Relaxed crystal structures

Li4MnF8 (P2), relaxed in r2SCAN+U:
{"group": "P2", "cell": {"a": 4.992, "b": 5.922, "c": 5.079, "beta": 110.63}, "sites": [["Li", "1a", 0, 0, 0], ["Li", "1a", 0, 0.4438, 0], ["Li", "1b", 0, 0.245, 0.5], ["Li", "1d", 0.5, 0.0537, 0.5], ["Mn", "1b", 0, 0.7315, 0.5], ["F", "2e", 0.2045, 0.2165, 0.2559], ["F", "2e", 0.2054, 0.7423, 0.2687], ["F", "2e", 0.2126, 0.5128, 0.7226], ["F", "2e", 0.2307, 0.9539, 0.7133]]}

PbMnF6 (R-3), relaxed in r2SCAN+U:
{"group": "R-3", "cell": {"a": 5.399, "c": 14.617}, "sites": [["Pb", "3a", 0, 0, 0], ["Mn", "3b", 0, 0, 0.5], ["F", "18f", 0.289, 0.336, 0.0836]]}

Ag2MnF6 (P-31m), relaxed in r2SCAN+U:
{"group": "P-31m", "cell": {"a": 5.427, "c": 4.825}, "sites": [["Mn", "1a", 0, 0, 0], ["Ag", "2d", "1/3", "2/3", 0.5], ["F", "6k", 0.276, 0, 0.2177]]}

LiTlMnF6 (P312), relaxed in r2SCAN+U:
{"group": "P312", "cell": {"a": 5.242, "c": 4.787}, "sites": [["Tl", "1a", 0, 0, 0], ["Mn", "1d", "1/3", "2/3", 0.5], ["Li", "1f", "2/3", "1/3", 0.5], ["F", "6l", 0.3448, 0.0093, 0.2654]]}

MnAu2F8 (P21/c), relaxed in r2SCAN+U:
{"group": "P2_1/c", "cell": {"a": 5.645, "b": 5.528, "c": 11.069, "beta": 110.09}, "sites": [["Mn", "2a", 0, 0, 0], ["Au", "4e", 0.6317, 0.2994, 0.1641], ["F", "4e", 0.3324, 0.1963, 0.0237], ["F", "4e", 0.8266, 0.2994, 0.0475], ["F", "4e", 0.9282, 0.3993, 0.3071], ["F", "4e", 0.4416, 0.303, 0.2776]]}

MnPtF6 (Fm-3m), relaxed in r2SCAN+U:
{"group": "Fm-3m", "cell": {"a": 8.005}, "sites": [["Pt", "4a", 0, 0, 0], ["Mn", "4b", 0.5, 0.5, 0.5], ["F", "24e", 0.2436, 0, 0]]}

Tl2MnF6 (F-43m), relaxed in r2SCAN+U:
{"group": "F-43m", "cell": {"a": 8.536}, "sites": [["Tl", "4a", 0, 0, 0], ["Mn", "4b", 0.5, 0.5, 0.5], ["Tl", "4c", 0.25, 0.25, 0.25], ["F", "24f", 0.2561, 0, 0]]}

Tl2MnF6 (P42/mmc), relaxed in r2SCAN+U:
{"group": "P4_2/mmc", "cell": {"a": 6.053, "c": 8.549}, "sites": [["Tl", "2c", 0, 0.5, 0], ["Tl", "2e", 0, 0, 0.25], ["Mn", "2d", 0, 0.5, 0.5], ["F", "4i", 0, 0.5, 0.2559], ["F", "8q", 0.2421, 0.2309, 0]]}

Tl2MnF6 (P4/nmm), relaxed in r2SCAN+U:
{"group": "P4/nmm", "origin": 2, "cell": {"a": 6.038, "c": 8.575}, "sites": [["Tl", "2a", 0.75, 0.25, 0], ["Mn", "2c", 0.25, 0.25, 0.2521], ["Tl", "2c", 0.25, 0.25, 0.7357], ["F", "2c", 0.25, 0.25, 0.4883], ["F", "2c", 0.25, 0.25, -0.0001], ["F", "8j", 0.0052, 0.0052, 0.2326]]}

Tl2MnF6 (P4/nmm), relaxed in HSE06:
{"group": "P4/nmm", "origin": 2, "cell": {"a": 6.054, "c": 8.632}, "sites": [["Tl", "2a", 0.75, 0.25, 0], ["Mn", "2c", 0.25, 0.25, 0.2557], ["Tl", "2c", 0.25, 0.25, 0.7361], ["F", "2c", 0.25, 0.25, 0.4921], ["F", "2c", 0.25, 0.25, 0.9972], ["F", "8j", 0.0032, 0.0032, 0.235]]}

LiTl9Mn3F24 (R3m), relaxed in r2SCAN+U:
{"group": "R3m", "cell": {"a": 6.029, "c": 59.334}, "sites": [["Li", "3a", 0, 0, 0], ["Mn", "3a", 0, 0, 0.2529], ["Mn", "3a", 0, 0, 0.503], ["Mn", "3a", 0, 0, 0.7538], ["Tl", "3a", 0, 0, 0.128], ["Tl", "3a", 0, 0, 0.3781], ["Tl", "3a", 0, 0, 0.6277], ["Tl", "3a", 0, 0, 0.878], ["Tl", "3a", 0, 0, 0.063], ["Tl", "3a", 0, 0, 0.3157], ["Tl", "3a", 0, 0, 0.5655], ["Tl", "3a", 0, 0, 0.816], ["Tl", "3a", 0, 0, 0.6876], ["F", "9b", 0.1625, 0.8375, 0.024], ["F", "9b", 0.8305, 0.1695, 0.984], ["F", "9b", 0.1635, 0.8365, 0.273], ["F", "9b", 0.8374, 0.1626, 0.2326], ["F", "9b", 0.1631, 0.8369, 0.5232], ["F", "9b", 0.8373, 0.1627, 0.4826], ["F", "9b", 0.1626, 0.8374, 0.7735], ["F", "9b", 0.8404, 0.1596, 0.7321]]}

Tl2MnF6 (Fm-3m), relaxed in r2SCAN+U:
{"group": "Fm-3m", "cell": {"a": 8.488}, "sites": [["Mn", "4a", 0, 0, 0], ["Tl", "8c", 0.25, 0.25, 0.25], ["F", "24e", 0.2137, 0, 0]]}

Tl2MnF6 (P-3m1), relaxed in r2SCAN+U:
{"group": "P-3m1", "cell": {"a": 5.82, "c": 4.791}, "sites": [["Mn", "1a", 0, 0, 0], ["Tl", "2d", "1/3", "2/3", 0.6986], ["F", "6i", 0.1493, 0.8507, 0.213]]}

LiTl9Mn3F24 (P4/mmm), relaxed in r2SCAN+U:
{"group": "P4/mmm", "cell": {"a": 5.986, "c": 17.003}, "sites": [["Tl", "1a", 0, 0, 0], ["Li", "1c", 0.5, 0.5, 0], ["Mn", "2h", 0.5, 0.5, 0.2498], ["Mn", "1b", 0, 0, 0.5], ["Tl", "4i", 0, 0.5, 0.1265], ["Tl", "4i", 0, 0.5, 0.3747], ["F", "4j", 0.2626, 0.2626, 0], ["F", "2g", 0, 0, 0.1235], ["F", "2h", 0.5, 0.5, 0.1417], ["F", "2h", 0.5, 0.5, 0.3562], ["F", "8r", 0.2862, 0.2862, 0.25], ["F", "4k", 0.2143, 0.2143, 0.5], ["F", "2g", 0, 0, 0.3933]]}

LiTl9Mn3F24 (Pmm2), relaxed in r2SCAN+U:
{"group": "Pmm2", "cell": {"a": 6.036, "b": 6.017, "c": 17.211}, "sites": [["Li", "1a", 0, 0, 0], ["Tl", "1a", 0, 0, 0.2575], ["Mn", "1a", 0, 0, 0.5068], ["Tl", "1a", 0, 0, 0.7485], ["Tl", "1d", 0.5, 0.5, 0.0036], ["Mn", "1d", 0.5, 0.5, 0.2597], ["Tl", "1d", 0.5, 0.5, 0.508], ["Mn", "1d", 0.5, 0.5, 0.7484], ["Tl", "1b", 0, 0.5, 0.1245], ["Tl", "1c", 0.5, 0, 0.1257], ["Tl", "1b", 0, 0.5, 0.3925], ["Tl", "1b", 0, 0.5, 0.8781], ["Tl", "1c", 0.5, 0, 0.8781], ["F", "1a", 0, 0, 0.1306], ["F", "1a", 0, 0, 0.3814], ["F", "1a", 0, 0, 0.6261], ["F", "1a", 0, 0, 0.8776], ["F", "1d", 0.5, 0.5, 0.1322], ["F", "1d", 0.5, 0.5, 0.3779], ["F", "1d", 0.5, 0.5, 0.6324], ["F", "1d", 0.5, 0.5, 0.8762], ["F", "4i", 0.2457, 0.2451, 0.0055], ["F", "4i", 0.2547, 0.2596, 0.2465], ["F", "4i", 0.2333, 0.2553, 0.4975], ["F", "4i", 0.2565, 0.2564, 0.7651]]}
